Relaxed structures from a DFT study of the CsCl-type RuAl(110) / about 10 Å of melt-quenched TaN / CsCl-type RuAl(110) junction

They can include metastable forms and reference structures, such as a clean host or a free molecule. Learned potentials proposed many of the starting structures, and made any amorphous part.

One of the parted halves (30 Al, 31 N, 30 Ru and 31 Ta atoms), relaxed in r2SCAN with the first 24 atoms held:
122
Lattice="8.9491 0 0 2.983 8.4373 0 0 0 43" pbc="T T F"
Al 1.585 1.899 33.724
Al 4.568 1.899 33.724
Al 7.551 1.899 33.724
Ru 3.076 4.009 33.724
Ru 6.059 4.009 33.724
Ru 9.042 4.009 33.724
Al 4.568 6.118 33.724
Al 7.551 6.118 33.724
Al 10.534 6.118 33.724
Ru 3.076 8.227 33.724
Ru 6.059 8.227 33.724
Ru 9.042 8.227 33.724
Ru 3.076 1.899 35.833
Ru 6.059 1.899 35.833
Ru 9.042 1.899 35.833
Al 1.585 4.009 35.833
Al 4.568 4.009 35.833
Al 7.551 4.009 35.833
Ru 3.076 6.118 35.833
Ru 6.059 6.118 35.833
Ru 9.042 6.118 35.833
Al 4.568 8.227 35.833
Al 7.551 8.227 35.833
Al 10.534 8.227 35.833
N 3.256 6.957 16.355
N 6.772 7.515 16.569
N 4.681 2.651 16.87
N 7.775 1.409 17.041
N 1.698 3.876 17.169
Ta 4.937 6.912 17.211
Ta 9.596 2.207 17.442
Ta 3.733 0.958 17.485
Ta 6.528 2.891 17.481
N 1.669 0.564 17.693
Ta 11.304 7.917 17.722
N 7.633 4.582 17.844
Ta 7.873 6.709 18.01
Ta 3.415 3.932 18.127
N 9.872 6.696 18.165
N 4.993 5.203 18.337
N 4.692 0.149 18.851
Ta 9.594 4.606 18.855
N 3.285 2.31 19.172
N 9.312 2.56 19.331
N 6.26 2.574 19.352
N 2.543 5.055 19.827
Ta 4.078 6.446 19.837
Ta 6.572 4.679 19.86
N 11.778 8.266 19.912
Ta 1.782 1.16 20.086
N 8.331 5.829 20.103
Ta 10.169 6.831 20.437
Ta 7.707 1.626 20.554
Ta 7.111 7.587 20.573
Ta 4.744 1.955 20.728
N 6.039 0.218 20.859
N 5.127 7.744 21.289
N 7.938 3.509 21.409
N 5.071 3.954 21.481
N 2.415 2.552 21.607
Ta 2.701 4.617 22.056
Ta 8.391 5.406 22.207
Ta 3.159 8.03 22.201
Ta 5.317 5.876 22.37
Ta 9.535 2.487 22.634
N 7.788 1.254 22.665
Ta 2.922 0.658 22.758
Ta 6.457 2.972 22.829
N 4.877 1.531 22.876
Ta 9.203 8.147 22.897
N 9.896 4.518 23.277
N 6.931 4.964 23.716
N 3.835 5.141 23.818
N 11.124 7.549 23.973
N 3.066 0.11 24.731
Ta 7.218 6.779 24.815
Ta 4.215 7.275 24.818
Ta 7.93 1.068 24.874
Ta 4.829 1.286 25.008
N 6.533 2.703 25.048
Ta 8.507 3.82 24.951
Ta 10.508 5.827 25.001
Ta 5.302 4.428 25.054
Ta 1.934 1.891 25.358
N 1.598 3.839 25.47
N 0.619 0.429 25.953
Ru 6.135 1.94 27.121
Ru 5.944 6.062 27.073
Ru 8.928 6.143 27.052
Ru 3.065 6.074 27.217
Ru 8.995 1.889 27.332
Ru 3.244 1.9 27.438
Al 1.58 4.007 27.411
Al 10.486 8.143 27.5
Al 7.548 8.199 27.45
Al 7.533 4.073 27.578
Al 4.58 8.193 27.553
Al 4.541 4.015 27.669
Al 10.507 6.118 29.435
Al 1.576 1.882 29.516
Al 7.545 1.899 29.513
Ru 9.062 4.009 29.492
Al 4.561 6.114 29.498
Al 7.546 6.128 29.46
Ru 3.06 8.213 29.514
Ru 6.065 8.218 29.504
Ru 9.029 8.232 29.473
Al 4.628 1.905 29.58
Ru 3.034 4.011 29.558
Ru 6.072 4.027 29.567
Ru 3.071 1.895 31.628
Ru 6.074 1.904 31.638
Ru 9.042 1.887 31.619
Al 1.568 4.009 31.65
Al 4.556 4.01 31.647
Al 7.577 4.013 31.639
Ru 3.066 6.121 31.615
Ru 6.064 6.12 31.614
Ru 9.041 6.125 31.595
Al 4.571 8.22 31.626
Al 7.553 8.23 31.626
Al 10.52 8.224 31.625

One of the parted halves (30 Al, 31 N, 30 Ru and 31 Ta atoms), relaxed in r2SCAN with the first 24 atoms held:
122
Lattice="8.9491 0 0 2.983 8.4373 0 0 0 43" pbc="T T F"
Al 1.492 0 6.5
Al 4.475 0 6.5
Al 7.458 0 6.5
Ru 2.983 2.109 6.5
Ru 5.966 2.109 6.5
Ru 8.949 2.109 6.5
Al 1.492 4.219 6.5
Al 4.475 4.219 6.5
Al 7.458 4.219 6.5
Ru 2.983 6.328 6.5
Ru 5.966 6.328 6.5
Ru 8.949 6.328 6.5
Ru 0 0 8.609
Ru 2.983 0 8.609
Ru 5.966 0 8.609
Al 1.492 2.109 8.609
Al 4.475 2.109 8.609
Al 7.458 2.109 8.609
Ru 2.983 4.219 8.609
Ru 5.966 4.219 8.609
Ru 8.949 4.219 8.609
Al 4.475 6.328 8.609
Al 7.458 6.328 8.609
Al 10.441 6.328 8.609
Al 7.467 0.005 10.705
Ru 2.977 2.105 10.705
Ru 5.96 2.105 10.717
Ru 8.969 2.112 10.703
Al 1.501 4.222 10.702
Al 4.464 4.217 10.708
Al 7.452 4.216 10.695
Ru 2.979 6.328 10.721
Ru 5.963 6.327 10.712
Ru 8.953 6.331 10.71
Al 4.471 8.432 10.702
Al 7.446 8.436 10.703
Ru 2.959 0.004 12.824
Al 4.425 2.117 12.822
Al 7.517 2.109 12.759
Ru 2.97 4.224 12.828
Ru 5.961 4.234 12.807
Ru 8.942 4.247 12.803
Al 4.484 6.327 12.84
Al 7.446 6.338 12.83
Ru 2.997 8.418 12.837
Ru 8.94 8.421 12.8
Al 1.507 2.12 12.853
Al 10.425 6.333 12.855
Al 4.472 0.04 14.807
Al 7.432 4.247 14.842
Al 10.43 8.412 14.81
Al 1.453 0.018 14.899
Ru 6.023 2.109 14.858
Al 4.505 4.213 14.862
Al 10.355 4.24 14.857
Ru 8.883 2.125 15.039
Ru 3.004 2.123 15.122
Ru 2.999 6.255 15.072
Ru 5.969 6.392 15.16
Ru 8.864 6.365 15.162
Ta 5.164 2.281 17.096
Ta 10.57 6.731 17.094
Ta 8.027 1.442 17.229
N 3.197 1.826 17.306
Ta 2.564 3.76 17.275
Ta 4.642 6.326 17.257
Ta 8.559 4.31 17.52
Ta 7.695 7.227 17.494
N 4.564 4.275 17.629
N 3.142 8.093 17.932
N 5.919 0.444 17.957
N 6.962 2.991 18.009
N 9.663 2.705 18.095
N 5.916 7.746 18.283
Ta 1.726 0.911 18.396
N 10.53 5.155 18.676
N 7.328 5.528 18.684
Ta 5.785 4.087 19.33
Ta 2.741 6.717 19.567
N 4.615 5.962 19.781
Ta 6.072 0.212 19.943
Ta 1.831 3.437 20.044
Ta 9.017 5.726 20.144
Ta 6.486 6.863 20.173
N 1.479 1.413 20.386
N 3.864 3.512 20.354
N 8.057 0.001 20.452
N 6.522 2.409 20.832
N 8.858 3.742 20.937
N 4.196 0.299 21.108
Ta 8.439 1.711 21.454
Ta 4.675 2.338 21.629
Ta 4.386 5.514 21.823
Ta 7.074 4.309 21.932
Ta 2.262 0.735 22.168
Ta 10.886 7.167 22.22
N 6.262 6.19 22.304
Ta 7.866 7.39 22.622
Ta 9.898 4.457 22.708
N 4.148 7.552 22.657
N 7.439 0.658 22.981
N 0.802 2.039 23.007
N 5.277 3.773 23.084
N 2.751 5.483 23.191
N 3.512 1.914 23.263
N 8.119 4.167 23.736
N 9.486 6.533 23.652
Ta 3.377 3.806 24.105
Ta 0.236 0.352 24.268
Ta 5.458 6.868 24.335
Ta 6.427 0.251 24.747
Ta 6.479 3.368 24.8
N 7.446 7.621 24.91
Ta 3.526 1.079 24.982
Ta 9.538 2.976 25.04
Ta 8.204 5.731 25.113
Ta 11.091 6.257 25.094
N 7.954 1.755 25.29
N 5.305 1.833 25.435
N 6.26 5.181 25.437
N 3.823 7.198 25.429
N 2.458 2.699 25.615

One of the parted halves (30 Al and 30 Ru atoms), relaxed in r2SCAN with the first 24 atoms held:
60
Lattice="8.9491 0 0 2.983 8.4373 0 0 0 43" pbc="T T F"
Al 0.498 0.214 33.655
Al 3.481 0.214 33.655
Al 6.464 0.214 33.655
Ru 1.99 2.323 33.655
Ru 4.973 2.323 33.655
Ru 7.956 2.323 33.655
Al 3.481 4.433 33.655
Al 6.464 4.433 33.655
Al 9.447 4.433 33.655
Ru 4.973 6.542 33.655
Ru 7.956 6.542 33.655
Ru 10.939 6.542 33.655
Ru 1.99 0.214 35.764
Ru 4.973 0.214 35.764
Ru 7.956 0.214 35.764
Al 3.481 2.323 35.764
Al 6.464 2.323 35.764
Al 9.447 2.323 35.764
Ru 1.99 4.433 35.764
Ru 4.973 4.433 35.764
Ru 7.956 4.433 35.764
Al 3.481 6.542 35.764
Al 6.464 6.542 35.764
Al 9.447 6.542 35.764
Ru 1.986 0.223 27.351
Ru 4.969 0.225 27.352
Ru 7.952 0.222 27.352
Al 3.477 2.333 27.377
Al 6.463 2.332 27.378
Al 9.443 2.332 27.378
Ru 1.985 4.441 27.352
Ru 4.971 4.441 27.352
Ru 7.952 4.442 27.353
Al 3.478 6.55 27.378
Al 6.461 6.552 27.378
Al 9.443 6.552 27.379
Al 0.496 0.222 29.442
Al 3.478 0.221 29.442
Al 6.461 0.221 29.443
Al 3.479 4.44 29.442
Al 6.461 4.44 29.443
Al 9.445 4.44 29.443
Ru 1.987 2.331 29.467
Ru 4.97 2.33 29.467
Ru 7.953 2.33 29.468
Ru 4.97 6.549 29.467
Ru 7.953 6.55 29.468
Ru 10.936 6.55 29.468
Ru 1.989 0.219 31.552
Ru 4.971 0.219 31.552
Ru 7.955 0.219 31.552
Al 3.48 2.328 31.561
Al 6.462 2.328 31.562
Al 9.447 2.329 31.562
Ru 1.989 4.438 31.552
Ru 4.971 4.437 31.552
Ru 7.954 4.437 31.552
Al 3.48 6.547 31.562
Al 6.462 6.546 31.562
Al 9.446 6.547 31.562

One of the parted halves (30 Al and 30 Ru atoms, net moment 5.8 μB), relaxed in r2SCAN with the first 24 atoms held:
60
Lattice="8.9491 0 0 2.983 8.4373 0 0 0 43" pbc="T T F"
Al 0.498 0.214 33.655
Al 3.481 0.214 33.655
Al 6.464 0.214 33.655
Ru 1.99 2.323 33.655
Ru 4.973 2.323 33.655
Ru 7.956 2.323 33.655
Al 3.481 4.433 33.655
Al 6.464 4.433 33.655
Al 9.447 4.433 33.655
Ru 4.973 6.542 33.655
Ru 7.956 6.542 33.655
Ru 10.939 6.542 33.655
Ru 1.99 0.214 35.764
Ru 4.973 0.214 35.764
Ru 7.956 0.214 35.764
Al 3.481 2.323 35.764
Al 6.464 2.323 35.764
Al 9.447 2.323 35.764
Ru 1.99 4.433 35.764
Ru 4.973 4.433 35.764
Ru 7.956 4.433 35.764
Al 3.481 6.542 35.764
Al 6.464 6.542 35.764
Al 9.447 6.542 35.764
Ru 1.989 0.228 27.351
Ru 4.971 0.228 27.351
Ru 7.955 0.229 27.351
Al 3.48 2.337 27.376
Al 6.464 2.338 27.376
Al 9.447 2.337 27.375
Ru 1.989 4.447 27.35
Ru 4.971 4.446 27.35
Ru 7.956 4.447 27.35
Al 3.481 6.556 27.375
Al 6.464 6.555 27.375
Al 9.446 6.557 27.374
Al 0.497 0.225 29.448
Al 3.481 0.225 29.448
Al 6.464 0.226 29.447
Al 3.481 4.444 29.448
Al 6.464 4.443 29.447
Al 9.446 4.444 29.448
Ru 1.989 2.334 29.463
Ru 4.972 2.335 29.463
Ru 7.956 2.334 29.463
Ru 4.972 6.553 29.463
Ru 7.955 6.553 29.462
Ru 10.938 6.553 29.463
Ru 1.989 0.22 31.553
Ru 4.972 0.22 31.554
Ru 7.955 0.22 31.554
Al 3.481 2.33 31.559
Al 6.464 2.329 31.56
Al 9.447 2.329 31.56
Ru 1.989 4.439 31.554
Ru 4.973 4.439 31.553
Ru 7.955 4.439 31.553
Al 3.481 6.548 31.559
Al 6.465 6.548 31.559
Al 9.447 6.548 31.559
